Relaxed structures from a DFT study of H2O2 adsorbed on hydroxylated rutile SnO2(110), with 4.7 terminal OH and 4.7 bridging OH per nm²

They can include metastable forms and reference structures, such as a clean host or a free molecule. Learned potentials proposed many of the starting structures, and made any amorphous part.

A slab (H26O110Sn48), relaxed in r2SCAN+rVV10 with the first 90 atoms held:
184
Lattice="11.7086 0 0 4.0184 10.9974 0 0 0 32" pbc="T T F"
H 0.828 0.143 5.003
H 3.453 1.976 5.006
H 6.062 3.806 5
H 8.692 5.643 5.003
H 11.317 7.475 5.007
H 13.927 9.304 5.001
O 2.922 1.295 5.444
O 5.537 3.125 5.444
O 8.164 4.962 5.444
O 10.786 6.794 5.445
O 13.402 8.622 5.445
O 4.319 10.459 5.444
H 6.565 1.755 5.693
H 9.187 3.588 5.692
H 11.807 5.422 5.694
H 2.718 7.256 5.695
H 5.341 9.089 5.694
H 7.963 10.921 5.693
O 7.095 1.01 6.107
O 9.716 2.843 6.107
O 12.337 4.676 6.109
O 3.249 6.51 6.108
O 5.871 8.343 6.108
O 8.492 10.176 6.108
O 9.669 0.12 7.24
O 12.29 1.953 7.241
O 3.202 3.786 7.242
O 5.824 5.619 7.24
O 8.445 7.452 7.241
O 11.066 9.284 7.242
Sn 2.659 1.777 7.392
Sn 5.279 3.61 7.392
Sn 7.901 5.443 7.391
Sn 10.522 7.275 7.392
Sn 13.143 9.109 7.392
Sn 4.056 10.942 7.392
Sn 8.5 1.793 7.465
Sn 11.122 3.626 7.466
Sn 2.034 5.459 7.466
Sn 4.655 7.292 7.465
Sn 7.277 9.125 7.465
Sn 9.898 10.958 7.466
O 4.719 1.633 7.638
O 7.339 3.466 7.635
O 9.961 5.299 7.638
O 12.582 7.132 7.638
O 3.494 8.965 7.635
O 6.116 10.798 7.637
O 7.262 0.776 8.745
O 9.883 2.609 8.745
O 12.504 4.442 8.746
O 3.417 6.274 8.745
O 6.038 8.107 8.745
O 8.659 9.94 8.746
O 11.658 0.071 9.449
O 2.571 1.904 9.449
O 5.192 3.738 9.449
O 7.813 5.571 9.449
O 10.434 7.403 9.45
O 13.056 9.236 9.45
Sn 1.314 0.911 10.747
O 5.114 1.058 10.712
Sn 3.936 2.744 10.747
O 7.735 2.891 10.712
Sn 6.556 4.577 10.747
O 10.356 4.724 10.713
Sn 9.178 6.41 10.747
O 12.977 6.557 10.713
Sn 11.799 8.243 10.747
O 3.89 8.39 10.713
Sn 14.42 10.076 10.748
O 6.511 10.223 10.714
Sn 7.173 0.904 10.802
Sn 9.794 2.737 10.802
Sn 12.415 4.57 10.802
Sn 3.328 6.403 10.802
Sn 5.949 8.236 10.802
Sn 8.57 10.069 10.803
O 9.226 0.759 10.857
O 11.847 2.592 10.857
O 2.76 4.425 10.857
O 5.381 6.258 10.858
O 8.002 8.091 10.858
O 10.623 9.924 10.857
O 2.657 1.782 12.054
O 5.278 3.615 12.054
O 7.899 5.448 12.054
O 10.52 7.28 12.055
O 13.141 9.114 12.055
O 4.054 10.947 12.054
O 7.12 0.975 12.848
O 9.743 2.809 12.847
O 12.365 4.641 12.849
O 3.279 6.474 12.85
O 5.898 8.304 12.848
O 8.52 10.14 12.848
O 9.639 0.163 14.044
O 12.262 1.998 14.042
O 3.176 3.829 14.043
O 5.794 5.66 14.05
O 8.421 7.495 14.047
O 11.039 9.328 14.044
Sn 11.694 0.019 14.098
Sn 2.607 1.851 14.098
Sn 5.228 3.683 14.101
Sn 7.849 5.518 14.098
Sn 10.472 7.35 14.103
Sn 13.091 9.182 14.102
Sn 5.845 0.011 14.158
O 4.666 1.697 14.19
Sn 8.464 1.844 14.151
O 7.286 3.53 14.191
Sn 11.088 3.679 14.156
O 9.91 5.364 14.191
Sn 13.71 5.51 14.153
O 12.53 7.195 14.195
Sn 4.619 7.344 14.162
O 3.441 9.029 14.183
Sn 7.242 9.176 14.153
O 6.063 10.863 14.189
O 9.825 2.685 15.448
O 5.996 8.175 15.448
O 7.21 0.852 15.455
O 12.455 4.521 15.457
O 3.356 6.344 15.46
O 8.611 10.011 15.453
O 11.6 0.149 16.148
O 2.514 1.987 16.152
O 5.138 3.803 16.162
O 7.766 5.637 16.153
O 10.393 7.473 16.165
O 12.999 9.302 16.159
O 3.841 8.458 17.204
O 6.464 10.282 17.25
O 5.061 1.119 17.262
O 7.682 2.953 17.278
O 10.305 4.785 17.262
O 12.923 6.606 17.333
Sn 1.28 0.951 17.428
Sn 3.895 2.787 17.437
Sn 6.523 4.625 17.432
Sn 9.142 6.457 17.432
Sn 14.389 10.121 17.432
Sn 7.12 0.973 17.514
Sn 9.742 2.804 17.5
Sn 12.366 4.626 17.515
Sn 3.281 6.488 17.521
Sn 5.895 8.308 17.504
Sn 11.769 8.291 17.452
Sn 8.518 10.138 17.512
O 11.816 2.621 17.632
O 5.361 6.293 17.643
O 9.196 0.799 17.664
O 2.737 4.472 17.701
O 7.975 8.129 17.662
O 10.597 9.962 17.668
O 2.678 1.736 18.78
O 5.303 3.576 18.812
O 7.925 5.409 18.793
O 10.538 7.244 18.806
O 13.182 9.073 18.796
O 4.087 10.9 18.784
H 3.203 1.002 19.218
H 5.843 2.818 19.209
H 8.453 4.67 19.212
H 11.044 6.511 19.244
H 13.73 8.341 19.219
H 4.623 10.148 19.192
O 3.15 7.083 19.439
O 5.597 8.785 19.442
O 6.836 1.471 19.455
O 9.526 3.307 19.453
O 12.013 4.954 19.491
O 8.265 10.628 19.456
H 11.328 4.323 19.778
H 4.973 8.139 19.815
H 6.301 0.795 19.898
H 9.059 2.617 19.945
H 7.764 9.944 19.923
H 2.92 6.378 20.091
H 3.95 4.213 20.353
H 13.364 4.855 20.582
O 3.287 3.93 21.003
O 2.447 5.105 21.12

A slab (H26O110Sn48), relaxed in r2SCAN+rVV10 with the first 90 atoms held:
184
Lattice="11.7086 0 0 4.0184 10.9974 0 0 0 32" pbc="T T F"
H 0.828 0.143 5.003
H 3.453 1.976 5.006
H 6.062 3.806 5
H 8.692 5.643 5.003
H 11.317 7.475 5.007
H 13.927 9.304 5.001
O 2.922 1.295 5.444
O 5.537 3.125 5.444
O 8.164 4.962 5.444
O 10.786 6.794 5.445
O 13.402 8.622 5.445
O 4.319 10.459 5.444
H 6.565 1.755 5.693
H 9.187 3.588 5.692
H 11.807 5.422 5.694
H 2.718 7.256 5.695
H 5.341 9.089 5.694
H 7.963 10.921 5.693
O 7.095 1.01 6.107
O 9.716 2.843 6.107
O 12.337 4.676 6.109
O 3.249 6.51 6.108
O 5.871 8.343 6.108
O 8.492 10.176 6.108
O 9.669 0.12 7.24
O 12.29 1.953 7.241
O 3.202 3.786 7.242
O 5.824 5.619 7.24
O 8.445 7.452 7.241
O 11.066 9.284 7.242
Sn 2.659 1.777 7.392
Sn 5.279 3.61 7.392
Sn 7.901 5.443 7.391
Sn 10.522 7.275 7.392
Sn 13.143 9.109 7.392
Sn 4.056 10.942 7.392
Sn 8.5 1.793 7.465
Sn 11.122 3.626 7.466
Sn 2.034 5.459 7.466
Sn 4.655 7.292 7.465
Sn 7.277 9.125 7.465
Sn 9.898 10.958 7.466
O 4.719 1.633 7.638
O 7.339 3.466 7.635
O 9.961 5.299 7.638
O 12.582 7.132 7.638
O 3.494 8.965 7.635
O 6.116 10.798 7.637
O 7.262 0.776 8.745
O 9.883 2.609 8.745
O 12.504 4.442 8.746
O 3.417 6.274 8.745
O 6.038 8.107 8.745
O 8.659 9.94 8.746
O 11.658 0.071 9.449
O 2.571 1.904 9.449
O 5.192 3.738 9.449
O 7.813 5.571 9.449
O 10.434 7.403 9.45
O 13.056 9.236 9.45
Sn 1.314 0.911 10.747
O 5.114 1.058 10.712
Sn 3.936 2.744 10.747
O 7.735 2.891 10.712
Sn 6.556 4.577 10.747
O 10.356 4.724 10.713
Sn 9.178 6.41 10.747
O 12.977 6.557 10.713
Sn 11.799 8.243 10.747
O 3.89 8.39 10.713
Sn 14.42 10.076 10.748
O 6.511 10.223 10.714
Sn 7.173 0.904 10.802
Sn 9.794 2.737 10.802
Sn 12.415 4.57 10.802
Sn 3.328 6.403 10.802
Sn 5.949 8.236 10.802
Sn 8.57 10.069 10.803
O 9.226 0.759 10.857
O 11.847 2.592 10.857
O 2.76 4.425 10.857
O 5.381 6.258 10.858
O 8.002 8.091 10.858
O 10.623 9.924 10.857
O 2.657 1.782 12.054
O 5.278 3.615 12.054
O 7.899 5.448 12.054
O 10.52 7.28 12.055
O 13.141 9.114 12.055
O 4.054 10.947 12.054
O 7.124 0.977 12.847
O 9.742 2.809 12.847
O 12.365 4.643 12.847
O 3.278 6.475 12.849
O 5.9 8.308 12.85
O 8.52 10.138 12.848
O 9.642 0.165 14.043
O 12.261 1.997 14.043
O 3.175 3.833 14.041
O 5.798 5.663 14.043
O 8.416 7.495 14.05
O 11.042 9.329 14.047
Sn 11.695 0.019 14.101
Sn 2.606 1.853 14.097
Sn 5.228 3.686 14.098
Sn 7.849 5.517 14.1
Sn 10.471 7.352 14.099
Sn 13.094 9.185 14.103
Sn 5.846 0.013 14.152
O 4.666 1.7 14.189
Sn 8.466 1.846 14.157
O 7.287 3.531 14.19
Sn 11.086 3.678 14.15
O 9.907 5.365 14.191
Sn 13.709 5.513 14.156
O 12.531 7.198 14.191
Sn 4.622 7.344 14.153
O 3.443 9.03 14.194
Sn 7.24 9.178 14.162
O 6.063 10.863 14.183
O 12.447 4.52 15.447
O 8.617 10.01 15.447
O 7.214 0.848 15.452
O 9.832 2.687 15.454
O 3.368 6.356 15.457
O 5.978 8.178 15.459
O 2.514 1.984 16.147
O 11.603 0.14 16.159
O 5.136 3.822 16.152
O 7.759 5.639 16.162
O 10.388 7.473 16.153
O 13.015 9.309 16.164
O 5.068 1.121 17.249
O 6.463 10.294 17.203
O 7.683 2.955 17.26
O 10.305 4.789 17.276
O 12.927 6.621 17.262
O 3.837 8.442 17.332
Sn 1.284 0.96 17.431
Sn 3.901 2.787 17.427
Sn 6.517 4.623 17.437
Sn 9.145 6.461 17.431
Sn 11.764 8.293 17.432
Sn 7.122 0.977 17.511
Sn 9.742 2.809 17.513
Sn 12.365 4.64 17.499
Sn 3.28 6.462 17.515
Sn 5.903 8.324 17.521
Sn 8.518 10.144 17.503
Sn 14.391 10.127 17.451
O 2.729 4.457 17.631
O 7.983 8.13 17.642
O 9.201 0.801 17.666
O 11.818 2.635 17.662
O 5.359 6.308 17.701
O 10.597 9.965 17.661
O 2.69 1.739 18.783
O 5.3 3.571 18.779
O 7.925 5.412 18.811
O 10.547 7.245 18.792
O 13.159 9.08 18.805
O 4.095 10.91 18.795
H 3.227 0.987 19.192
H 5.824 2.838 19.218
H 8.465 4.654 19.208
H 11.075 6.506 19.212
H 13.665 8.347 19.243
H 4.643 10.179 19.219
O 5.774 8.923 19.437
O 8.221 10.623 19.44
O 6.87 1.467 19.455
O 9.46 3.309 19.454
O 12.149 5.144 19.451
O 2.927 6.793 19.491
H 13.954 6.16 19.779
H 7.599 9.977 19.815
H 6.371 0.783 19.923
H 8.926 2.634 19.898
H 11.684 4.455 19.944
H 5.542 8.22 20.091
H 6.567 6.056 20.352
H 4.273 6.7 20.587
O 5.905 5.773 21.003
O 5.065 6.949 21.124
